Relaxed structures: amorphous SiO2/HfO2 with an oxide layer of 50% Bi and 50% Ti

Each slab has the added oxide between SiO2 below and HfO2 above. Learned potentials melted, quenched and relaxed it. DFT then relaxed only its middle, for up to 12 steps.

A slab (Bi4Hf24O110Si24Ti4), relaxed in r2SCAN:
166
Lattice="10.5 0 0 0 10.5 0 0 0 29" pbc="T T F"
O 7.487 4.775 5.064
O 4.785 4.361 5.173
O 6.222 2.207 5.336
O 2.153 3.563 5.533
O 9.976 4.324 5.497
O 9.567 6.902 5.529
Si 6.265 3.812 5.622
O 1.538 8.068 5.749
O 0.274 1.742 5.823
Si 8.825 5.439 5.827
O 9.984 9.557 5.918
O 6.051 10.086 5.896
O 8.296 1.01 5.989
Si 0.625 3.317 6.067
Si 3.409 4.463 6.056
O 2.889 5.972 6.078
O 4.306 8.141 6.153
Si 6.728 1.001 6.32
Si 10.488 8.053 6.267
Si 9.77 0.587 6.41
Si 2.859 7.511 6.517
Si 5.507 8.925 6.899
O 6.395 3.799 7.242
O 8.242 5.737 7.313
O 6.797 7.999 7.337
O 0.604 3.731 7.621
O 3.838 4.085 7.59
O 6.477 1.127 7.948
O 0.049 7.833 7.919
O 9.853 0.628 8.017
Si 7.15 6.618 8.13
O 2.609 7.785 8.101
O 4.895 9.647 8.217
Si 5.287 4.387 8.252
O 5.663 5.964 8.318
Si 1.27 8.25 8.872
Si 5.617 0.307 9.084
Si 1.056 3.419 9.167
O 1.136 9.829 9.191
O 2.544 2.844 9.41
Si 0.051 0.543 9.459
O 7.91 7.127 9.467
O 5.401 3.726 9.72
O 4.574 1.254 9.834
O 0.177 2.174 9.773
O 0.804 4.774 10.042
O 6.431 9.978 10.225
O 1.248 7.426 10.255
Si 3.268 1.903 10.532
O 7.418 4.972 10.629
O 9.835 0.115 10.87
O 2.326 0.651 10.896
Si 1.565 5.957 10.882
Si 7.487 6.55 10.91
Si 6.457 3.705 10.985
O 3.12 5.619 11.052
O 7.283 2.343 11.172
O 6.195 7.469 11.345
Si 6.316 9.099 11.572
O 3.466 2.696 11.923
O 8.654 6.648 12.04
Bi 9.196 1.757 12.127
O 7.732 9.236 12.306
Bi 1.549 9.948 12.327
O 5.752 4.207 12.357
O 0.931 6.165 12.392
O 5.103 9.65 12.523
Bi 3.778 4.554 12.775
O 0.789 1.157 13.229
Ti 9.913 6.598 13.253
O 9.803 8.422 13.749
Si 8.467 9.402 13.735
O 8.697 0.499 13.816
O 3.018 0.043 13.905
Si 4.624 10.22 13.987
O 9.711 4.973 14.154
O 5.37 1.057 14.503
O 5.839 6.641 14.493
O 1.475 3.566 14.921
O 7.494 8.806 14.898
Hf 1.765 1.56 14.955
O 4.878 9.049 15.087
Bi 7.877 3.357 15.247
O 5.104 3.731 15.269
Si 6.13 8.044 15.3
Si 0.184 4.444 15.422
Ti 5.366 5.503 15.883
O 0.482 0.768 16.101
Ti 5.111 2.094 16.051
O 9.727 3.329 16.146
O 3.72 6.131 16.201
O 3.368 1.388 16.304
O 7.227 5.054 16.327
O 0.36 5.795 16.265
O 6.993 1.889 16.709
O 6.176 7.481 16.828
O 4.752 2.735 17.839
Hf 0.151 0.744 18.035
O 1.778 7.477 18.047
O 8.989 7.473 17.96
O 8.748 10.211 17.998
O 1.915 4.924 18.146
O 5.348 5.34 18.076
Hf 3.416 6.267 18.139
Hf 7.32 6.269 18.126
O 1.976 10.181 18.115
O 5.469 0.156 18.223
O 8.922 4.978 18.219
Hf 0.143 6.21 18.245
Ti 7.4 1.026 18.416
Hf 3.488 1.137 18.475
O 1.536 2.14 18.59
O 9.188 2.033 18.71
O 3.909 7.882 19.322
O 6.93 2.523 19.519
Hf 5.288 3.782 19.515
O 6.991 7.829 19.513
Hf 8.902 8.821 19.538
Hf 1.886 8.832 19.564
Hf 5.441 9.161 19.608
Hf 1.996 3.721 19.687
Hf 8.706 3.705 19.664
O 0.114 7.663 19.872
O 3.673 2.512 20.002
O 7.083 5.038 20.015
O 3.623 5.09 20.042
O 0.118 10.215 19.957
O 0.135 4.716 20.051
O 3.618 10.284 20.102
O 7.24 10.344 20.068
O 1.881 3.865 21.725
O 5.384 3.862 21.724
O 8.879 3.864 21.723
O 1.886 9.115 21.73
O 5.379 9.114 21.723
O 8.88 9.113 21.726
O 1.881 1.143 21.922
O 5.379 1.142 21.922
O 8.881 1.14 21.92
O 1.882 6.393 21.92
O 5.382 6.391 21.918
O 8.882 6.392 21.92
Hf 0.131 0.03 22.21
Hf 3.63 0.028 22.211
Hf 7.129 0.029 22.208
Hf 0.131 5.28 22.207
Hf 3.631 5.279 22.206
Hf 7.13 5.279 22.206
Hf 1.881 2.616 23.31
Hf 5.38 2.616 23.311
Hf 8.88 2.617 23.308
Hf 1.883 7.864 23.312
Hf 5.382 7.865 23.308
Hf 8.882 7.865 23.311
O 0.13 1.471 23.735
O 3.629 1.469 23.737
O 7.131 1.47 23.733
O 0.128 3.912 23.681
O 3.632 3.911 23.682
O 7.131 3.913 23.684
O 0.132 6.72 23.734
O 3.633 6.718 23.733
O 7.132 6.72 23.732
O 0.13 9.161 23.686
O 3.634 9.16 23.688
O 7.128 9.162 23.683

A slab (Bi4Hf24O110Si24Ti4), relaxed in r2SCAN:
166
Lattice="10.5 0 0 0 10.5 0 0 0 29" pbc="T T F"
O 8.751 1.072 5.029
O 0.899 1.515 5.146
O 9.747 3.645 5.237
O 7.981 8.925 5.307
O 6.188 0.344 5.507
O 9.071 6.394 5.513
O 3.649 1.097 5.561
Si 9.928 2.061 5.617
Si 7.746 10.481 5.746
O 7.373 4.471 5.886
Si 8.949 4.845 6.018
Si 2.13 1.106 6.144
Si 8.864 7.868 6.188
O 10.311 8.581 6.267
Si 5.07 1.144 6.359
O 5.533 2.681 6.526
O 1.906 10.106 6.721
Si 6.373 3.944 7.036
O 9.815 1.931 7.246
O 2.064 2.247 7.278
O 8.029 0.079 7.352
O 5.334 5.141 7.377
Si 0.784 9.171 7.404
O 9.45 4.824 7.575
O 8.181 7.773 7.673
O 4.922 0.519 7.859
O 1.421 7.861 8.09
Si 9.256 0.728 8.185
O 7.304 3.575 8.33
O 10.433 10.126 8.416
O 3.167 4.187 8.526
Si 4.35 5.271 8.646
Si 2.384 2.801 8.741
O 3.718 6.763 8.725
Si 8.489 4.546 8.857
Si 4.017 0.234 9.217
Si 8.024 7.488 9.235
Si 2.611 7.802 9.192
O 3.318 9.268 9.235
O 2.937 1.418 9.321
O 7.82 5.902 9.382
O 8.992 1.28 9.685
O 1.24 3.236 9.768
O 6.703 8.182 9.915
O 9.194 3.873 10.109
O 5.103 4.921 10.061
O 9.318 7.941 10.098
O 1.996 7.153 10.54
O 4.58 0.495 10.738
Si 9.103 2.421 10.857
Si 1.402 3.245 11.386
Si 6.528 7.999 11.536
Si 5.229 5.288 11.637
Si 9.422 7.998 11.735
O 2.61 2.266 11.834
O 10.467 2.585 11.832
O 7.898 2.374 11.865
O 1.551 4.819 11.889
Si 2.276 6.324 11.92
O 6.401 6.398 11.863
Si 3.471 0.853 11.988
O 3.846 5.978 12.12
O 7.934 8.505 12.213
O 0.036 9.08 12.167
O 2.458 10.079 12.15
O 5.348 8.784 12.27
O 9.711 6.567 12.379
O 5.61 4.043 12.592
Bi 6.517 0.776 12.777
O 1.959 7.484 13.03
Si 1.459 9.071 12.966
O 4.466 1.082 13.206
Bi 9.15 4.72 13.195
Si 5.994 3.75 14.174
O 6.591 2.254 14.343
Bi 5.385 8.178 14.419
O 1.239 9.627 14.466
O 7.212 4.821 14.606
O 0.12 4.895 14.599
O 6.634 9.874 14.656
O 4.741 4.177 15.099
O 3.851 9.183 15.296
Ti 2.251 9.662 16.039
O 2.369 5.66 16.051
O 8.657 7.072 16.078
O 8.563 1.376 16.201
Hf 6.754 0.557 16.301
Ti 0.629 4.888 16.346
Ti 4.025 5.158 16.487
O 5.473 6.441 16.466
Hf 7.518 5.565 16.57
Bi 9.368 8.94 16.634
O 5.263 1.652 16.659
O 9.203 4.378 16.776
O 1.962 0.662 16.883
O 1.026 8.459 16.933
O 1.152 3.29 16.955
O 6.655 9.378 17.619
Hf 8.872 2.602 17.733
O 4.019 3.916 17.857
O 6.967 3.899 17.881
O 0.512 5.958 18.041
O 3.578 8.856 18.096
Ti 1.799 2.107 18.275
O 3.658 6.342 18.303
O 7.249 1.369 18.379
O 7.164 6.494 18.383
O 0.001 1.484 18.473
Hf 5.382 2.392 18.502
Hf 1.943 7.472 18.496
Hf 5.396 7.599 18.461
O 3.554 1.438 18.66
O 9.204 9.227 18.749
O 1.844 3.689 19.52
O 9.019 3.709 19.536
Hf 7.132 10.231 19.617
Hf 3.642 4.839 19.749
O 1.65 8.986 19.746
Hf 3.584 10.197 19.711
Hf 0.084 4.966 19.795
Hf 7.207 4.987 19.754
Hf 0.065 10.38 19.793
O 5.448 8.976 19.91
O 5.399 3.776 20.041
O 5.452 0.938 20.132
O 1.821 0.946 20.205
O 1.894 6.224 20.231
O 5.366 6.282 20.165
O 8.805 0.722 20.345
O 8.941 6.125 20.291
O 0.133 5.025 21.878
O 3.625 5.018 21.875
O 7.127 5.019 21.873
O 0.126 10.275 21.873
O 3.627 10.27 21.87
O 7.131 10.268 21.871
O 0.129 2.303 22.064
O 3.628 2.296 22.067
O 7.13 2.295 22.067
O 3.628 7.545 22.069
O 7.13 7.545 22.067
O 0.13 7.551 22.067
Hf 1.876 1.184 22.353
Hf 5.378 1.182 22.354
Hf 8.88 1.183 22.356
Hf 1.878 6.432 22.361
Hf 5.378 6.432 22.358
Hf 8.88 6.434 22.357
Hf 0.129 3.769 23.459
Hf 3.628 3.767 23.458
Hf 7.129 3.767 23.456
Hf 0.13 9.021 23.457
Hf 3.629 9.018 23.455
Hf 7.13 9.018 23.456
O 1.879 5.062 23.837
O 5.377 5.06 23.831
O 8.876 5.061 23.828
O 1.877 10.313 23.825
O 5.378 10.311 23.827
O 8.877 10.311 23.831
O 1.877 2.619 23.882
O 5.379 2.619 23.881
O 8.88 2.619 23.884
O 1.879 7.872 23.885
O 5.379 7.87 23.881
O 8.88 7.87 23.884

A slab (Bi4Hf24O110Si24Ti4), relaxed in r2SCAN:
166
Lattice="10.5 0 0 0 10.5 0 0 0 30" pbc="T T F"
O 8.5 3.417 5.223
O 6.526 1.433 5.742
Si 7.221 2.867 6.143
O 3.839 0.305 6.311
O 5.876 3.805 6.356
Si 9.366 3.855 6.613
Si 5.399 0.698 6.708
O 0.466 3.497 6.833
O 9.153 5.465 6.765
O 6.089 9.77 6.976
O 1.533 9.385 7.162
Si 2.679 0.043 7.459
O 8.234 2.994 7.495
O 3.312 3.668 7.456
O 7.688 7.738 7.553
O 1.906 1.447 7.691
Si 4.943 3.433 7.667
Si 1.785 3.06 7.758
O 5.182 1.82 7.898
Si 8.811 6.591 7.886
O 10.291 7.312 8.078
Si 6.584 8.789 8.143
Si 1.046 8.331 8.341
O 5.672 4.279 8.846
O 2.461 7.602 8.785
O 5.242 8.067 8.766
O 3.459 9.999 8.805
O 8.081 5.749 9.084
O 7.314 9.8 9.192
O 1.367 3.552 9.254
Si 3.756 8.474 9.337
O 0.505 9.265 9.555
Si 7.063 4.591 9.738
O 8.077 3.352 10.145
O 9.828 1.116 10.202
Si 1.945 3.881 10.744
Si 10.288 10.122 10.707
Si 7.444 10.027 10.77
Si 8.712 2.099 10.943
O 3.803 8.467 10.948
O 3.015 5.037 10.979
O 7.463 1.077 11.223
O 2.488 2.398 11.249
O 6.374 5.038 11.153
O 8.885 9.386 11.197
O 0.59 4.345 11.553
O 6.26 9.302 11.57
O 4.193 0.36 11.972
O 0.697 10.15 12.047
O 4.893 2.935 12.051
Si 4.703 9.325 12.078
Si 3.677 1.885 12.226
O 9.441 2.506 12.337
Si 5.725 4.266 12.449
Bi 3.101 6.631 12.634
Si 10.32 3.785 12.839
O 1.086 7.596 12.78
O 6.942 3.692 13.346
Si 0.859 9.084 13.282
O 4.94 5.303 13.43
O 4.602 8.383 13.351
O 9.281 4.823 13.512
O 3.092 1.873 13.732
O 0.97 3.499 13.966
Bi 7.944 9.67 14.073
Si 7.928 4.48 14.345
O 2.099 9.543 14.268
O 10.104 9.312 14.393
O 7.55 1.074 14.63
Si 1.895 2.364 14.687
O 7.245 5.817 14.934
O 0.81 1.268 15.144
O 3.24 6.45 15.051
Hf 5.296 6.191 15.424
O 8.288 3.378 15.524
O 0.177 5.894 15.555
Ti 1.189 10.038 15.76
Si 7.503 1.963 15.992
O 2.661 3.011 15.978
Ti 1.786 6.524 16.134
O 7.656 9.176 16.052
O 5.964 2.3 16.398
O 1.09 8.148 16.561
O 5.7 7.666 16.683
Bi 9.465 7.288 16.832
Bi 10.41 3.933 16.868
O 5.011 4.917 16.863
O 2.053 0.096 17.146
Hf 4.265 2.991 17.134
O 8.412 1.338 17.172
Si 6.492 8.995 17.19
O 8.839 5.271 17.357
O 1.709 5.318 17.516
O 5.431 10.135 17.559
O 7.484 8.999 18.545
O 3.719 1.564 18.665
O 0.047 1.574 18.818
O 3.77 3.999 18.831
O 10.338 6.813 18.881
O 10.404 9.552 18.858
Hf 8.752 0.421 18.983
O 6.923 6.572 18.992
Hf 1.663 0.23 19.146
O 6.884 4.038 19.107
O 10.452 4.267 19.092
O 3.301 6.512 19.125
O 3.407 9.556 19.214
Ti 5.026 0.278 19.298
O 6.787 1.03 19.285
Hf 5.196 5.489 19.273
Hf 8.547 5.411 19.414
Ti 1.57 5.682 19.44
Hf 6.983 8.111 20.444
Hf 0.002 2.812 20.484
Hf 3.499 2.871 20.49
Hf 3.404 8.07 20.504
Hf 10.326 8.254 20.46
O 1.804 1.743 20.594
O 8.768 1.734 20.57
Hf 6.899 2.668 20.55
O 1.532 7.023 20.723
O 5.184 7.031 20.676
O 5.063 1.692 20.82
O 1.783 4.357 20.83
O 8.674 6.969 20.784
O 5.348 9.54 20.793
O 1.543 9.532 20.91
O 8.635 9.545 20.853
O 8.705 4.183 20.997
O 5.12 4.313 20.964
O 3.427 3.141 22.594
O 6.924 3.145 22.596
O 10.43 3.149 22.592
O 3.429 8.393 22.585
O 6.929 8.396 22.589
O 10.428 8.398 22.593
O 3.43 0.419 22.787
O 6.931 0.424 22.782
O 10.43 0.425 22.779
O 3.428 5.667 22.781
O 6.93 5.671 22.784
O 10.427 5.675 22.79
Hf 1.675 4.556 23.076
Hf 5.178 4.552 23.075
Hf 8.679 4.559 23.077
Hf 1.679 9.807 23.071
Hf 5.18 9.806 23.071
Hf 8.68 9.807 23.072
Hf 3.429 1.89 24.178
Hf 6.93 1.89 24.177
Hf 10.43 1.892 24.174
Hf 3.43 7.14 24.169
Hf 6.93 7.143 24.172
Hf 10.429 7.145 24.178
O 1.675 3.184 24.55
O 8.681 3.183 24.547
O 1.681 8.435 24.544
O 5.178 8.435 24.543
O 8.678 8.437 24.545
O 1.678 0.742 24.6
O 5.182 0.743 24.599
O 8.68 0.742 24.6
O 5.175 3.185 24.554
O 1.681 5.994 24.601
O 5.179 5.994 24.595
O 8.677 5.995 24.606

A slab (Bi4Hf24O110Si24Ti4), relaxed in r2SCAN:
166
Lattice="10.5 0 0 0 10.5 0 0 0 29" pbc="T T F"
O 1.021 2.878 5.227
O 8.848 3.365 5.207
O 9.662 0.844 5.357
O 3.728 3.622 5.392
O 1.872 5.429 5.414
O 8.555 5.945 5.436
O 8.934 8.699 5.354
O 5.6 1.878 5.695
Si 10.038 2.383 5.747
O 6.349 4.383 5.689
Si 2.183 3.877 5.822
Si 7.954 4.515 5.953
O 3.03 7.819 6.041
Si 5.149 3.364 6.141
Si 8.817 10.15 6.089
Si 9.135 7.288 6.156
O 4.617 9.996 6.209
O 7.244 10.468 6.206
O 0.26 7.228 6.333
Si 1.817 6.752 6.369
Si 5.798 0.552 6.585
Si 4.233 8.568 6.876
O 5.679 7.827 7.071
O 10.024 2.492 7.375
O 2.139 3.711 7.443
O 8.223 7.359 7.515
O 8.171 4.303 7.568
O 9.385 9.998 7.59
O 4.959 3.397 7.768
O 2.187 6.271 7.88
O 5.723 0.973 8.168
Si 6.803 7.678 8.24
Si 9.48 3.697 8.316
O 0.044 4.913 8.419
O 3.749 8.803 8.39
O 1.15 9.013 8.388
Si 1.66 4.864 8.475
Si 5.084 2.267 8.916
Si 10.202 9.527 8.871
O 6.838 9.013 9.203
O 6.468 6.461 9.264
Si 2.462 8.771 9.353
O 3.676 1.829 9.595
O 9.229 2.934 9.736
O 10.363 0.399 9.751
O 9.527 8.376 9.751
O 2.115 4.841 10.012
O 6.069 2.75 10.074
O 7.89 0.7 10.337
O 2.385 7.479 10.336
Si 9.332 1.441 10.447
O 2.618 10.01 10.353
Si 6.756 10.043 10.484
O 5.227 0.059 10.676
Si 3.705 0.631 10.719
Si 6.686 6.333 10.862
Si 1.757 6.133 10.96
O 0.145 6.332 11.025
Si 9.586 7.563 11.136
O 6.796 4.808 11.312
O 8.156 6.856 11.336
Si 6.297 3.288 11.577
O 5.545 7.057 11.737
O 9.997 1.766 11.908
O 7.07 9.368 11.928
O 3.28 1.135 12.175
O 9.972 8.536 12.338
O 7.533 2.666 12.393
O 2.269 5.706 12.41
O 4.959 3.252 12.45
Bi 8.89 4.302 12.881
O 1.474 3.136 13.036
Ti 6.049 8.296 12.999
Si 0.256 1.991 13.337
Ti 3.513 2.555 13.307
Si 1.782 4.735 13.63
O 4.631 9.056 13.805
O 0.797 0.615 13.913
Hf 10.273 9.355 14.072
O 3.197 4.339 14.31
O 7.559 4.81 14.29
O 0.475 5.333 14.308
O 7.083 7.631 14.321
O 9.767 2.791 14.37
O 1.52 8.545 14.654
O 8.642 10.323 14.736
O 3.872 1.907 14.866
Hf 3.266 9.075 15.237
Bi 7.29 1.825 15.4
O 9.597 7.976 15.512
Ti 6.842 5.876 15.593
O 5.158 5.396 15.783
Hf 7.762 8.945 15.961
O 6.336 10.49 16.142
Hf 3.821 3.65 16.259
Bi 0.756 6.754 16.294
O 1.765 3.843 16.358
O 3.337 7.522 16.413
O 5.607 2.492 16.656
O 6.554 7.476 16.764
O 3.117 10.198 16.846
Hf 10.471 3.452 16.944
O 7.658 5.067 16.98
O 8.602 2.166 17.146
Hf 4.85 0.766 17.54
O 10.076 5.289 17.61
Hf 4.802 6.865 17.645
O 3.333 2.153 17.682
O 8.549 9.184 17.775
O 4.145 4.931 17.915
O 0.979 8.18 18.037
O 4.928 9.046 18.042
O 0.583 2.502 18.476
Hf 2.796 9.081 18.667
O 6.396 0.687 18.894
Hf 8.271 5.474 18.853
Hf 7.983 1.976 19.077
O 6.252 6.146 19.058
O 6.435 3.42 19.206
Hf 10.078 9.092 19.162
Hf 2.234 1.855 19.33
Bi 6.673 9.059 19.329
O 1.225 10.377 19.272
Ti 5.128 4.548 19.45
O 3.603 7.365 19.415
O 3.67 0.289 19.555
O 8.982 7.253 19.642
O 8.9 0.237 19.748
O 8.868 3.728 19.661
O 3.574 3.497 19.849
O 10.366 1.904 21.347
O 10.366 8.905 21.349
O 5.118 1.907 21.367
O 5.116 5.406 21.366
O 10.366 5.399 21.351
O 5.119 8.901 21.365
O 7.837 5.402 21.544
O 7.838 8.9 21.541
O 2.59 1.903 21.554
O 7.837 1.901 21.551
O 2.592 5.4 21.557
O 2.593 8.905 21.556
Hf 3.707 0.154 21.849
Hf 8.955 0.151 21.828
Hf 8.955 3.652 21.829
Hf 3.709 7.153 21.849
Hf 8.957 7.151 21.829
Hf 3.708 3.651 21.852
Hf 1.114 1.901 22.937
Hf 6.373 1.9 22.948
Hf 1.118 5.399 22.939
Hf 6.374 5.401 22.946
Hf 1.117 8.902 22.937
Hf 6.375 8.899 22.944
O 5.078 0.154 23.321
O 10.322 0.157 23.303
O 5.079 3.655 23.326
O 10.323 3.651 23.304
O 5.078 7.153 23.325
O 10.325 7.152 23.303
O 7.521 0.145 23.362
O 2.263 0.152 23.37
O 2.265 3.649 23.373
O 7.522 3.652 23.362
O 2.264 7.151 23.366
O 7.522 7.151 23.36

A slab (Bi4Hf24O110Si24Ti4), relaxed in r2SCAN:
166
Lattice="10.5 0 0 0 10.5 0 0 0 30" pbc="T T F"
O 0.058 4.29 5.46
O 0.013 8.662 5.452
O 8.322 10.027 5.531
O 9.067 2.102 5.569
O 1.52 6.485 5.703
O 8.272 7.332 5.726
O 6.614 1.457 5.85
O 2.605 4.09 5.825
O 2.578 8.879 5.792
O 8.034 4.657 5.922
Si 9.26 3.594 6.129
Si 9.034 8.709 6.102
Si 8.101 0.973 6.205
Si 1.323 4.971 6.2
Si 1.286 8.006 6.18
O 4.821 10.1 6.215
O 4.25 2.17 6.309
O 4.728 7.453 6.346
O 4.949 4.838 6.648
Si 3.943 8.838 6.642
Si 5.319 1.043 6.705
Si 3.852 3.66 6.737
Si 8.076 6.075 6.729
Si 5.199 6.271 7.352
O 6.773 6.34 7.613
O 9.481 3.463 7.746
O 9.126 8.83 7.726
O 8.233 0.871 7.828
O 1.112 4.947 7.828
O 9.29 6.03 7.811
O 1.049 8.034 7.793
O 3.565 8.89 8.221
O 5.707 0.946 8.296
O 3.523 3.583 8.298
Si 10.117 4.784 8.45
Si 10.39 8.672 8.729
O 4.507 6.543 8.8
Si 7.152 0.854 9.047
O 1.491 1.993 9.074
O 0.34 10.142 9.276
Si 3.954 7.91 9.428
Si 2.759 2.924 9.517
O 7.3 10.002 9.945
O 10.098 4.831 10.029
Si 0.644 1.006 10.058
O 7.334 2.099 10.076
O 10.123 7.814 10.08
O 5.081 8.694 10.21
O 2.765 7.537 10.442
O 3.69 1.962 10.469
O 2.29 4.158 10.458
O 9.83 1.777 10.553
Si 6.476 9.004 10.935
Si 8.44 2.181 11.278
O 1.553 0.808 11.407
O 7.214 7.664 11.369
Si 9.765 4.798 11.6
Si 10.076 7.771 11.707
O 8.557 3.748 11.804
Si 2.938 1.533 11.855
Si 2.614 7.278 12.031
Si 2.17 4.318 12.063
O 9.32 6.304 12.104
O 1.071 7.587 12.346
O 5.935 9.758 12.289
O 0.59 4.397 12.426
O 9.42 9.026 12.412
O 8.088 1.266 12.524
O 2.914 5.72 12.457
O 2.78 2.94 12.689
O 3.721 0.491 12.78
O 3.681 8.248 12.802
Si 4.527 9.615 13.077
Bi 7.064 6.495 13.218
Bi 8.616 10.269 13.911
O 7.098 8.11 14.452
O 0.02 0.46 14.635
O 4.887 9.736 14.641
O 8.327 5.455 14.796
O 8.779 2.585 15.124
O 1.472 3.128 15.176
Bi 5.255 1.382 15.311
Ti 0.043 2.062 15.434
O 5.921 3.828 15.468
Ti 7.754 3.98 15.646
O 3.16 5.272 15.983
Hf 5.799 8.5 16.137
O 5.795 6.488 16.243
O 3.498 8.325 16.322
O 6.6 0.172 16.386
O 3.581 1.122 16.532
Ti 4.824 5.004 16.602
Bi 8.992 6.894 16.926
Hf 2.159 3.4 17.057
O 0.383 2.259 17.23
O 7.642 8.517 17.155
Hf 2.521 6.872 17.27
O 7.956 4.134 17.444
O 0.567 7.601 17.353
O 4.228 3.408 17.539
Hf 3.185 9.982 17.628
O 1.345 5.062 17.945
O 1.211 10.352 17.935
O 5.245 9.122 18.059
O 4.108 5.948 18.276
Hf 7.339 10.292 18.4
O 6.302 1.798 18.628
O 8.89 1.106 18.663
O 2.668 8.281 18.799
O 2.282 2.364 18.887
Ti 4.416 2.152 19.015
O 9.089 6.165 18.994
Hf 7.983 2.942 19.072
Hf 0.473 1.463 19.212
Hf 0.647 8.756 19.18
O 9.104 8.957 19.152
O 3.953 0.336 19.319
O 9.991 3.357 19.558
Hf 0.281 5.193 19.69
O 6.392 7.328 20.009
Hf 3.999 5.393 20.208
Hf 4.797 8.814 20.184
O 6.553 10.077 20.213
O 4.593 3.343 20.304
Hf 8.272 7.526 20.32
O 0.987 10.3 20.401
O 7.247 3.99 20.528
O 0.602 7.136 20.488
O 2.155 4.704 20.585
O 3.66 7.177 20.9
O 8.334 1.337 21.588
O 0.516 1.857 21.602
O 3.554 9.673 21.694
O 0.068 4.995 21.839
O 8.394 6.127 21.905
O 4.977 5.341 22.021
O 8.566 8.957 21.961
O 5.881 8.715 22.102
Hf 1.77 0.164 22.302
Hf 1.484 3.51 22.267
Hf 6.469 3.822 22.288
Hf 6.911 0.061 22.37
O 5.774 1.9 22.443
Hf 1.376 6.771 22.524
O 0.918 8.74 22.639
O 2.797 2.06 22.794
Hf 7.048 7.244 23.05
Hf 9.468 1.746 23.212
O 8.102 3.241 23.334
O 2.413 4.966 23.273
Hf 9.257 5.054 23.43
Hf 4.256 8.881 23.505
O 6.979 5.317 23.736
O 2.96 7.294 23.731
Hf 9.641 9.024 23.671
O 0.289 0.296 23.823
Hf 4.267 5.554 23.836
O 8.291 0.202 23.878
Hf 4.383 1.651 23.875
O 0.064 3.434 23.855
O 10.34 6.714 23.916
O 3.061 10.443 24.035
O 5.575 10.461 23.996
O 5.345 7.267 24.269
O 4.714 3.601 24.35
O 8.107 8.002 24.443
